Relaxed structures from a DFT study of gaseous WCl2Br; name: bromodichlorotungsten

They can include metastable forms and fragments. An ion may have rearranged or come apart. Learned potentials proposed many of the starting structures.

The neutral form of WCl2Br (1 Br, 2 Cl and 1 W atoms, quartet), relaxed in ωB97X-D3(BJ):
4
pbc="F F F"
W -0.021 -0.023 -0.013
Cl 0.484 -2.21 0.113
Cl -2.059 0.615 -0.713
Br 1.596 1.618 0.613

The cation of WCl2Br (1 Br, 2 Cl and 1 W atoms, charge +1, triplet), relaxed in ωB97X-D3(BJ):
4
pbc="F F F"
W -0.087 -0.092 -0.041
Cl 0.625 -2.133 0.135
Cl -1.996 0.705 -0.696
Br 1.457 1.52 0.602

The anion of WCl2Br (1 Br, 2 Cl and 1 W atoms, charge -1, quintet), relaxed in ωB97X-D3(BJ):
4
pbc="F F F"
W -0.128 0.038 -0.217
Cl -1.29 0.398 -2.236
Cl 2.071 0.616 0.459
Br -0.652 -1.053 1.994
